Relaxed surfaces of VTa2Ge3Ir3 (Imm2)

Miller indices refer to the conventional cell with roughly a = 4.2 Å, b = 12.6 Å, c = 5.9 Å. A slab's termination, or an adsorbate's site, needn't be the most stable one. Unless it was free, the lattice is the bulk crystal's, which may come from another functional.

A (031) slab (9 Ge, 9 Ir, 6 Ta and 3 V atoms), relaxed in r2SCAN with the first 9 atoms held:
27
Lattice="4.1934 0 0 2.0967 10.878 0 0 0 23.4621" pbc="T T F"
Ta 2.097 3.625 10.882
Ta 4.193 7.26 10.87
V 2.097 10.871 10.868
Ir 2.097 1.167 11.698
Ir 2.097 8.514 11.705
Ir 4.193 4.831 11.785
Ge 4.193 2.382 12.557
Ge 2.097 6.059 12.592
Ge 4.193 9.684 12.594
Ta 4.194 2.416 7.509
Ta 4.194 9.67 7.52
V 2.097 6.048 7.68
Ir 0 0 8.322
Ir 2.097 3.654 8.267
Ir 4.193 7.228 8.273
Ge 4.193 4.835 9.131
Ge 2.097 8.455 9.123
Ge 2.097 1.213 9.158
Ta 2.097 1.214 14.331
V 4.194 4.833 14.339
Ta 2.097 8.463 14.342
Ir 4.194 2.47 15.065
Ir 2.097 6.008 15.058
Ir 4.194 9.667 15.135
Ge 2.097 3.648 15.721
Ge 4.194 7.193 15.737
Ge 4.194 0.039 15.799

A (010) slab (12 Ge, 12 Ir, 8 Ta and 4 V atoms), relaxed in r2SCAN:
36
Lattice="4.1934 0 0 0 11.8432 0 0 0 27.4592" pbc="T T F"
V 2.097 3 7.611
Ir 0 4.283 7.668
Ge 2.097 5.64 7.677
Ir 2.097 1.437 9.506
Ta 0 6.004 9.512
Ir 2.097 7.465 9.534
Ge 0 8.974 9.502
Ge 0 2.859 9.617
Ta 0 11.761 9.554
Ta 2.097 2.995 11.628
Ge 2.097 5.972 11.639
Ta 2.097 8.94 11.634
Ge 2.097 0.05 11.656
Ir 0 4.508 11.68
Ir 0 10.462 11.712
V 0 0.052 13.73
Ir 2.097 1.493 13.73
Ge 0 2.968 13.73
V 0 5.967 13.73
Ir 2.097 7.38 13.73
Ge 0 8.866 13.73
Ir 0 10.462 15.747
Ge 2.097 0.05 15.803
Ta 2.097 2.995 15.832
Ir 0 4.508 15.779
Ge 2.097 5.972 15.82
Ta 2.097 8.94 15.826
Ge 0 2.859 17.843
Ta 0 6.004 17.947
Ir 2.097 7.465 17.925
Ta 0 11.761 17.905
Ir 2.097 1.437 17.953
Ge 0 8.974 17.957
V 2.097 3 19.848
Ir 0 4.283 19.792
Ge 2.097 5.64 19.782

A (101) slab (9 Ge, 9 Ir, 6 Ta and 3 V atoms), relaxed in r2SCAN with the first 9 atoms held:
27
Lattice="7.2523 0 0 -3.6225 6.2828 0 0 0 23.4831" pbc="T T F"
Ge 0.021 0.037 10.872
Ge 3.624 2.087 10.908
Ge -0.002 4.182 10.908
Ir 1.235 2.138 11.723
Ir 4.787 4.199 11.77
Ir 1.246 6.244 11.77
Ta 2.414 0.009 12.611
Ta -1.198 2.096 12.611
V 2.428 4.203 12.604
Ge 6.028 2.1 7.724
Ge 2.429 4.204 7.71
Ge -1.192 6.271 7.724
Ir 0.034 0.059 8.381
Ir 3.568 2.096 8.399
Ir 0.033 4.138 8.399
V 1.217 2.106 9.129
Ta 4.831 4.192 9.147
Ta 1.219 6.279 9.147
Ge 1.232 2.132 14.321
Ge 4.83 0.002 14.352
Ge -2.411 4.185 14.352
Ir 2.389 0.015 15.22
Ir -1.18 2.077 15.22
Ir 2.44 4.223 15.154
V 0.003 0.005 15.803
Ta 3.628 2.115 15.968
Ta 0.02 4.2 15.968

A (011) slab (9 Ge, 9 Ir, 6 Ta and 3 V atoms), relaxed in r2SCAN with the first 12 atoms held:
27
Lattice="4.1934 0 0 2.0967 6.9426 0 0 0 30.5361" pbc="T T F"
Ge 2.097 4.427 11.937
Ir 4.193 0.058 12.374
V 4.193 2.522 12.806
Ge 2.097 0.639 13.723
Ir 2.097 3.135 14.106
Ta 2.097 5.676 14.606
Ge 4.193 3.769 15.452
Ir 4.193 6.281 15.986
Ta 2.097 1.903 16.385
Ge 4.193 0.01 17.293
Ir 4.193 2.583 17.73
V 4.193 5.047 18.162
V 2.097 6.528 8.143
Ge 4.193 4.932 8.337
Ir 2.097 0.67 8.785
Ta 2.097 3.281 9.158
Ge 4.193 1.32 10.122
Ir 4.193 3.753 10.665
Ta 4.193 6.321 11.014
Ge 2.097 3.178 19.046
Ir 2.097 5.664 19.456
Ta 4.193 1.265 19.977
Ge 4.193 6.399 20.786
Ir 2.097 1.959 21.285
Ta 2.097 4.459 21.736
Ge 4.193 2.653 22.566
Ir 4.193 5.136 22.905

A (051) slab (15 Ge, 15 Ir, 10 Ta and 5 V atoms), relaxed in r2SCAN with the first 17 atoms held:
45
Lattice="4.1934 0 0 2.0967 16.0808 0 0 0 26.857" pbc="T T F"
Ta 2.097 14.447 11.316
Ge 2.097 4.65 11.701
Ir 4.193 15.818 11.942
V 4.193 10.895 12.075
Ge 4.193 1.108 12.47
Ir 2.097 12.218 12.636
Ta 2.097 7.366 12.844
Ge 4.193 13.588 13.217
Ir 4.193 8.769 13.394
Ta 4.193 3.818 13.628
Ge 2.097 10.102 14.013
Ir 2.097 5.188 14.255
V 2.097 0.266 14.387
Ge 4.193 6.559 14.782
Ir 4.193 1.589 14.948
Ta 2.097 12.818 15.156
Ge 2.097 2.959 15.53
V 4.193 0.046 7.699
Ir 2.097 1.23 8.148
Ta 4.193 12.523 8.27
Ge 4.193 2.628 8.586
Ir 2.097 13.887 8.77
Ta 2.097 8.997 9.057
Ge 4.193 15.206 9.377
Ir 4.193 10.345 9.602
V 4.193 5.462 9.874
Ge 2.097 11.704 10.144
Ir 2.097 6.778 10.299
Ta 2.097 1.943 10.544
Ge 4.193 8.124 10.877
Ir 4.193 3.355 11.082
Ir 4.193 14.244 15.681
Ta 4.193 9.305 15.992
Ge 2.097 15.536 16.26
Ir 2.097 10.656 16.515
V 2.097 5.685 16.756
Ir 4.193 7.015 17.196
Ge 4.193 12.001 17.158
Ta 4.193 2.1 17.539
Ge 2.097 8.312 17.571
Ir 2.097 3.499 17.963
Ta 4.193 14.532 18.148
Ge 4.193 4.81 18.322
Ir 2.097 15.925 18.712
Ge 2.097 1.187 19.165
